Relaxed surfaces of AgMg2AlS4 (Pmn21)

Miller indices refer to the conventional cell with roughly a = 8.0 Å, b = 6.8 Å, c = 6.5 Å. A slab's termination, or an adsorbate's site, needn't be the most stable one. Unless it was free, the lattice is the bulk crystal's, which may come from another functional.

A (110) slab (4 Ag, 4 Al, 8 Mg and 16 S atoms), relaxed in r2SCAN+rVV10:
32
Lattice="6.4567 0 0 0 10.4783 0 0 0 23.8184" pbc="T T F"
S 0.656 2.542 7.198
S 4.066 10.24 7.644
Ag 2.973 1.972 7.78
Mg 6.27 0.516 8.061
S 0.764 5.982 8.455
Al 0.091 3.88 8.865
Mg 3.085 5.925 8.898
S 4.257 3.861 8.988
S 1.041 9.617 9.607
Al 3.302 9.713 9.647
Mg 0.045 7.492 10.221
S 4.06 7.644 10.217
S 0.848 3.144 10.896
Mg 3.293 2.921 11.032
S 3.955 0.604 11.342
Ag 0.05 0.747 11.346
Ag 3.278 6.656 12.472
S 0.726 6.799 12.477
Mg 0.065 4.482 12.786
S 4.076 4.259 12.922
S 0.831 10.237 13.602
Mg 3.273 10.389 13.598
Al 0.074 8.168 14.171
S 4.27 8.264 14.212
S 1.028 3.542 14.831
Mg 6.313 1.478 14.92
Al 3.32 3.523 14.953
S 3.992 1.421 15.363
Mg 3.042 6.886 15.758
Ag 6.202 5.431 16.039
S 0.838 7.641 16.175
S 3.885 4.86 16.62

A (230) slab (12 Ag, 12 Al, 24 Mg and 48 S atoms), relaxed in r2SCAN+rVV10:
96
Lattice="6.4567 0 0 0 27.5942 0 0 0 26.2429" pbc="T T F"
S 4.061 7.33 7.137
S 0.655 10.164 7.233
S 4.185 0.652 7.311
S 0.708 2.886 7.261
Ag 2.975 9.489 7.699
Mg 3.024 2.665 7.824
Mg 6.232 8.047 7.762
Al 6.256 1.002 7.875
S 3.789 24.573 8.872
S 1.025 6.366 8.976
Al 3.283 6.459 9.003
Al 0.095 11.171 9.127
S 4.032 4.298 9.201
S 4.255 11.129 9.226
S 0.771 13.308 9.157
S 4.071 17.716 9.202
Mg 3.328 26.825 9.186
S 0.811 27.173 9.162
Mg 0.009 4.218 9.259
S 0.718 20.489 9.335
Mg 3.095 13.181 9.586
Mg 6.288 18.34 9.747
Ag 6.037 24.776 9.716
Ag 3.072 19.908 9.835
S 3.975 7.477 10.899
S 0.848 10.021 10.952
S 1.051 16.671 10.987
Mg 3.34 23.665 11.01
Ag 0.086 7.576 11.095
Mg 3.296 9.823 11.066
Al 3.313 16.785 11.054
S 4.044 0.462 11.244
Ag 3.229 2.873 11.212
Mg 0.055 14.467 11.182
S 4.071 14.637 11.189
Al 0.108 21.404 11.245
Mg 0.039 0.615 11.287
S 0.683 2.985 11.274
S 4.307 21.467 11.42
S 0.906 23.523 11.368
Mg 3.276 6.371 12.96
S 3.953 17.78 12.998
Ag 0.048 17.856 13.032
Al 0.064 4.113 13.148
S 0.837 6.212 13.131
S 4.084 10.804 13.146
Mg 0.072 10.967 13.076
S 0.856 20.294 13.097
S 4.066 24.886 13.112
S 1.036 26.952 13.067
Al 3.293 26.985 13.095
S 4.264 4.146 13.176
Ag 3.277 13.242 13.211
S 0.724 13.318 13.245
Mg 3.3 20.131 13.167
Mg 0.047 24.726 13.282
S 1.078 9.631 14.823
S 4.135 7.575 14.875
S 3.911 0.518 14.969
Ag 0.001 0.631 15.031
Mg 3.268 2.888 14.956
S 0.816 3.042 14.999
Al 3.337 9.694 14.998
S 0.843 16.46 15.054
Mg 3.283 16.631 15.061
Ag 3.314 23.522 15.147
Mg 0.112 7.433 15.233
Al 0.084 14.313 15.189
Mg 0.067 21.275 15.177
S 4.279 14.427 15.256
S 4.076 21.077 15.291
S 0.747 23.621 15.344
Ag 6.3 11.19 16.408
Ag 2.809 6.322 16.527
Mg 3.059 12.757 16.496
Mg 6.323 17.916 16.657
S 3.946 10.609 16.908
S 0.842 13.382 17.04
S 1.026 19.969 17.017
S 0.804 26.8 17.042
Mg 3.238 26.88 16.984
S 4.04 3.925 17.081
Mg 0.1 4.273 17.057
S 3.999 17.79 17.086
Al 3.323 19.927 17.116
Al 0.055 24.639 17.24
S 4.253 24.731 17.267
S 0.561 6.525 17.371
Mg 6.253 0.839 18.419
Al 3.027 2.501 18.368
Ag 6.204 21.608 18.544
Mg 3.004 23.051 18.481
S 0.957 2.851 18.931
S 3.936 0.617 18.981
S 3.883 20.933 19.01
S 0.833 23.768 19.106

A (120) slab (8 Ag, 8 Al, 16 Mg and 32 S atoms), relaxed in r2SCAN+rVV10:
64
Lattice="6.4567 0 0 0 17.4113 0 0 0 27.784" pbc="T T F"
S 4.064 0.627 7.098
S 0.646 3.422 7.468
Mg 6.268 1.22 7.695
Ag 2.949 2.671 7.853
S 3.993 14.662 8.562
S 1.051 16.83 8.727
Al 3.343 16.774 8.773
Mg 6.205 14.911 9.268
Al 0.081 4.19 9.458
S 4.247 4.159 9.56
S 0.751 6.32 9.737
Mg 3.075 6.142 10.131
S 3.969 10.745 10.208
Ag 3.376 13.204 10.529
S 3.97 0.265 10.814
S 0.781 13.342 10.793
Ag 0.075 0.393 10.926
Mg 6.167 11.194 10.883
Mg 3.292 2.58 11.161
S 0.844 2.849 11.152
Mg 0.014 7.253 11.854
S 4.031 7.474 11.861
S 0.992 9.481 11.94
Al 3.252 9.618 11.961
Al 0.082 14.202 12.769
S 4.286 14.182 12.779
Mg 3.305 16.398 12.773
S 0.85 16.307 12.913
S 4.065 3.419 13.35
Mg 0.062 3.585 13.34
Ag 3.229 5.838 13.688
S 0.681 5.902 13.794
S 3.909 10.412 13.99
Ag 0.001 10.476 14.096
Mg 3.29 12.728 14.444
S 0.837 12.895 14.434
S 4.079 0.007 14.871
S 1.058 2.132 15.005
Al 3.31 2.112 15.015
Mg 0.077 17.327 15.011
Al 0.024 6.695 15.823
S 4.221 6.833 15.844
S 0.803 8.84 15.923
Mg 3.242 9.061 15.93
S 4.072 13.465 16.632
Mg 0.064 13.734 16.623
Mg 2.938 5.12 16.901
Ag 3.304 15.92 16.858
S 4.01 2.971 16.991
S 0.741 16.048 16.97
Ag 0.147 3.109 17.255
S 0.741 5.569 17.576
Mg 6.303 10.171 17.653
S 3.979 9.994 18.047
S 1.018 12.155 18.224
Al 3.309 12.124 18.326
Mg 2.976 1.403 18.516
Al 0.114 16.951 19.011
S 4.28 16.895 19.057
S 0.764 1.651 19.222
Ag 6.177 13.642 19.931
Mg 3.04 15.094 20.089
S 3.874 12.891 20.316
S 0.836 15.686 20.686

A (010) slab (4 Ag, 4 Al, 8 Mg and 16 S atoms), relaxed in r2SCAN+rVV10:
32
Lattice="6.4567 0 0 0 8.0283 0 0 0 25.5768" pbc="T T F"
S 3.942 1.854 7.048
S 3.942 6.174 7.048
Mg 6.152 1.983 7.782
Mg 6.152 6.045 7.782
S 0.995 0 8.069
Al 3.288 0 8.079
Ag 3.359 4.014 8.246
S 0.762 4.014 8.525
S 3.93 0 10.304
Ag 0.025 0 10.476
Al 0.083 4.014 10.682
S 4.289 4.014 10.706
Mg 3.3 1.981 11.576
Mg 3.3 6.048 11.576
S 0.85 2.148 11.671
S 0.85 5.881 11.671
S 4.079 1.867 13.906
S 4.079 6.162 13.906
Mg 0.072 2.034 14.001
Mg 0.072 5.995 14.001
S 1.06 0 14.871
Al 3.311 0 14.895
Ag 3.253 4.014 15.101
S 0.702 4.014 15.273
S 3.99 0 17.052
Ag 0.131 0 17.331
Al 0.06 4.014 17.497
S 4.223 4.014 17.508
Mg 2.924 2.031 17.795
Mg 2.924 5.997 17.795
S 0.714 2.16 18.529
S 0.714 5.869 18.529
